Relaxed structures: GaSb/Hg0.1875Mg0.8125Se on GaSb(110)

Each layer is strained to the substrate's lattice, and an alloy is one quasirandom cell.

Bulk Hg0.1875Mg0.8125Se, strained in its (110) plane (Hg0.1875Mg0.8125Se), relaxed in r2SCAN+rVV10:
{"group": "P2", "cell": {"a": 8.276, "b": 12.218, "c": 8.639, "beta": 90.0}, "sites": [["Hg", "1a", 0, 0.0014, 0], ["Hg", "1a", 0, 0.5016, 0], ["Hg", "1b", 0, 0.5026, 0.5], ["Mg", "1b", 0, 0.9991, 0.5], ["Mg", "1c", 0.5, 0.0045, 0], ["Mg", "1c", 0.5, 0.5021, 0], ["Mg", "1d", 0.5, 0.0026, 0.5], ["Mg", "1d", 0.5, 0.5023, 0.5], ["Mg", "2e", 0.2514, 0.2509, 0.7485], ["Mg", "2e", 0.2514, 0.2509, 0.2515], ["Mg", "2e", 0.2557, 0.7528, 0.7478], ["Mg", "2e", 0.2561, 0.7528, 0.252], ["Se", "2e", 0, 0.1265, 0.2586], ["Se", "2e", 0.0002, 0.633, 0.2497], ["Se", "2e", 0.2519, 0.8739, 0.4999], ["Se", "2e", 0.2582, 0.3682, 0], ["Se", "2e", 0.2582, 0.3698, 0.5], ["Se", "2e", 0.2603, 0.8695, 0.9999], ["Se", "2e", 0.4998, 0.6213, 0.7494], ["Se", "2e", 0.5, 0.1224, 0.2506]]}

A superlattice of the two layers (32 Ga, 6 Hg, 26 Mg, 32 Sb and 32 Se atoms), relaxed in r2SCAN:
128
Lattice="8.6394 0 0 0 12.218 0 0 0 33.8304" pbc="T T T"
Sb 2.16 4.685 1.03
Sb 6.48 4.686 1.03
Sb 2.159 10.793 1.026
Sb 6.48 10.793 1.026
Ga 0 0.085 1.128
Ga 4.32 0.084 1.123
Ga 0 6.195 1.127
Ga 4.32 6.195 1.128
Sb 0 1.73 3.206
Sb 4.32 1.729 3.205
Ga 2.16 3.266 3.241
Ga 6.479 3.266 3.241
Sb 0 7.841 3.205
Sb 4.32 7.84 3.205
Ga 2.161 9.377 3.239
Ga 6.479 9.377 3.239
Ga 0 0.192 5.36
Ga 4.32 0.193 5.365
Sb 2.16 4.773 5.41
Sb 6.479 4.773 5.41
Ga 0 6.302 5.362
Ga 4.32 6.301 5.36
Sb 2.16 10.883 5.409
Sb 6.479 10.883 5.409
Sb 0 1.722 7.523
Sb 4.32 1.719 7.535
Sb 0 7.833 7.527
Sb 4.32 7.831 7.523
Ga 2.16 3.248 7.57
Ga 6.479 3.248 7.57
Ga 2.161 9.359 7.569
Ga 6.479 9.359 7.569
Ga 0 0.194 9.675
Ga 4.32 0.197 9.696
Sb 2.159 4.775 9.733
Sb 6.481 4.775 9.733
Ga 0 6.303 9.679
Ga 4.32 6.3 9.673
Sb 2.159 10.885 9.734
Sb 6.48 10.885 9.734
Sb 0 1.726 11.829
Sb 0 7.827 11.841
Sb 4.32 7.835 11.824
Sb 4.32 1.73 11.854
Ga 2.159 3.255 11.906
Ga 6.48 3.255 11.906
Ga 2.158 9.358 11.902
Ga 6.481 9.358 11.902
Ga 0 0.188 13.967
Ga 4.32 0.244 14.027
Ga 0 6.3 13.99
Ga 4.32 6.301 13.959
Sb 2.165 4.775 14.086
Sb 6.474 4.775 14.086
Sb 2.173 10.903 14.063
Sb 6.466 10.903 14.063
Sb 0 1.752 16.077
Sb 0 7.847 16.121
Sb 4.32 7.82 16.107
Ga 2.221 3.179 16.217
Ga 6.419 3.18 16.217
Ga 2.171 9.338 16.21
Ga 6.468 9.338 16.21
Sb 4.32 1.599 16.272
Hg 0 0.049 18.162
Hg 0 6.092 18.174
Hg 4.32 6.094 18.187
Se 2.159 4.393 18.357
Se 6.48 4.393 18.357
Se 2.183 10.534 18.369
Se 6.457 10.534 18.369
Mg 4.32 12.014 18.438
Mg 2.161 2.819 20.424
Mg 6.479 2.819 20.424
Mg 2.153 8.928 20.436
Mg 6.487 8.928 20.436
Se 0 1.415 20.534
Se 4.32 1.363 20.473
Se 0 7.518 20.526
Se 4.32 7.53 20.524
Se 2.169 4.421 22.456
Se 6.471 4.421 22.456
Mg 0 5.866 22.483
Mg 4.32 5.879 22.478
Se 2.164 10.547 22.457
Se 6.476 10.547 22.457
Mg 0 11.979 22.484
Mg 4.32 11.998 22.507
Se 0 1.398 24.478
Mg 2.173 2.822 24.478
Mg 6.466 2.822 24.478
Se 0 7.52 24.477
Se 4.32 7.513 24.477
Mg 2.162 8.961 24.494
Mg 6.477 8.961 24.494
Se 4.32 1.35 24.553
Se 2.16 4.295 26.587
Se 6.48 4.295 26.588
Hg 0 5.904 26.616
Hg 4.32 5.904 26.619
Se 2.236 10.468 26.585
Se 6.404 10.468 26.585
Hg 0 11.996 26.619
Mg 4.32 12.022 26.615
Se 4.32 1.334 28.703
Mg 2.174 2.808 28.671
Mg 6.466 2.808 28.671
Mg 2.164 8.954 28.653
Mg 6.476 8.954 28.653
Se 0 1.391 28.789
Se 0 7.524 28.774
Se 4.32 7.512 28.784
Se 2.162 4.42 30.682
Se 6.477 4.42 30.682
Mg 0 5.86 30.744
Se 2.161 10.536 30.691
Se 6.478 10.536 30.691
Mg 4.32 11.977 30.75
Mg 4.32 5.86 30.758
Mg 0 11.967 30.768
Mg 2.159 2.862 32.732
Mg 6.481 2.862 32.732
Mg 2.159 8.963 32.728
Mg 6.481 8.963 32.728
Se 0 1.395 32.796
Se 4.32 1.396 32.785
Se 0 7.494 32.786
Se 4.32 7.499 32.793
